Relaxed structures: R-3c Ga2O3(01-12) on Pnna GeAsSe(001)

2 cells of Ga2O3(01-12) on 1 of GeAsSe(001), with [2-1-10] along [100]; the film is strained by +2.1% and −4.2% in the plane and +1.3% along its normal. The learned potential PET-MAD placed the film on the substrate, for up to three pairs of terminations. DFT then relaxed up to 6 Å on each side of the interface, with the rest of the substrate held and the rest of the film rigid, and the same atoms of each slab alone.

The strained slab of R-3c Ga2O3(01-12) alone (40 Ga and 60 O atoms), relaxed in r2SCAN+rVV10:
100
Lattice="5.0911 0 0 0 10.1889 0 0 0 30.24" pbc="T T F"
O 4.36 1.659 6.685
O 3.252 4.205 6.685
O 4.36 6.753 6.685
O 3.251 9.3 6.685
Ga 2.735 0.857 7.104
Ga 4.877 3.404 7.105
Ga 2.735 5.951 7.104
Ga 4.877 8.498 7.105
O 1.563 2.196 7.697
O 0.957 4.744 7.697
O 1.563 7.29 7.697
O 0.957 9.838 7.697
Ga 0.03 1.097 8.516
Ga 2.489 3.644 8.516
Ga 0.03 6.191 8.516
Ga 2.489 8.738 8.516
O 3.32 0.393 8.939
O 4.29 2.94 8.938
O 3.321 5.487 8.938
O 4.29 8.035 8.939
O 0.759 1.237 10.303
O 1.759 3.783 10.304
O 0.76 6.331 10.303
O 1.759 8.878 10.303
Ga 2.526 0.529 10.667
Ga 5.083 3.076 10.667
Ga 2.527 5.623 10.667
Ga 5.083 8.17 10.667
O 3.54 1.919 11.458
O 4.07 4.466 11.458
O 3.54 7.013 11.458
O 4.07 9.56 11.458
Ga 5.086 0.762 12.225
Ga 2.522 3.31 12.225
Ga 5.086 5.857 12.225
Ga 2.522 8.404 12.225
O 1.77 0.057 12.553
O 0.749 2.602 12.553
O 1.77 5.151 12.553
O 0.749 7.697 12.553
O 4.315 0.922 13.995
O 3.294 3.469 13.995
O 4.315 6.017 13.995
O 3.294 8.563 13.995
Ga 2.542 0.217 14.322
Ga 5.068 2.763 14.322
Ga 2.542 5.312 14.322
Ga 5.068 7.858 14.322
O 1.529 1.607 15.114
O 0.991 4.155 15.111
O 1.529 6.701 15.114
O 0.991 9.25 15.111
Ga 5.068 0.453 15.903
Ga 2.54 3 15.903
Ga 5.068 5.547 15.903
Ga 2.54 8.094 15.903
O 4.315 2.294 16.231
O 3.295 4.839 16.231
O 4.315 7.388 16.231
O 3.295 9.934 16.231
O 0.748 0.612 17.673
O 1.77 3.16 17.673
O 0.748 5.706 17.673
O 1.77 8.254 17.673
Ga 5.087 2.454 18
Ga 2.523 5 18
Ga 5.087 7.549 18
Ga 2.523 10.095 18
O 3.536 1.298 18.789
O 4.074 3.844 18.792
O 3.536 6.393 18.789
O 4.074 8.939 18.792
Ga 5.081 0.145 19.573
Ga 2.528 2.692 19.575
Ga 5.081 5.239 19.573
Ga 2.528 7.786 19.575
O 0.762 1.978 19.932
O 1.759 4.527 19.93
O 0.762 7.072 19.932
O 1.759 9.621 19.93
O 4.287 0.286 21.306
O 3.324 2.833 21.307
O 4.287 5.38 21.306
O 3.324 7.928 21.307
Ga 0.035 2.12 21.723
Ga 2.484 4.666 21.721
Ga 0.035 7.214 21.723
Ga 2.484 9.761 21.721
O 1.569 1.022 22.544
O 0.953 3.571 22.544
O 1.569 6.117 22.544
O 0.953 8.665 22.544
Ga 2.742 2.354 23.137
Ga 4.869 4.901 23.138
Ga 2.742 7.449 23.137
Ga 4.869 9.995 23.138
O 4.366 1.551 23.57
O 3.246 4.098 23.572
O 4.366 6.646 23.57
O 3.246 9.192 23.572
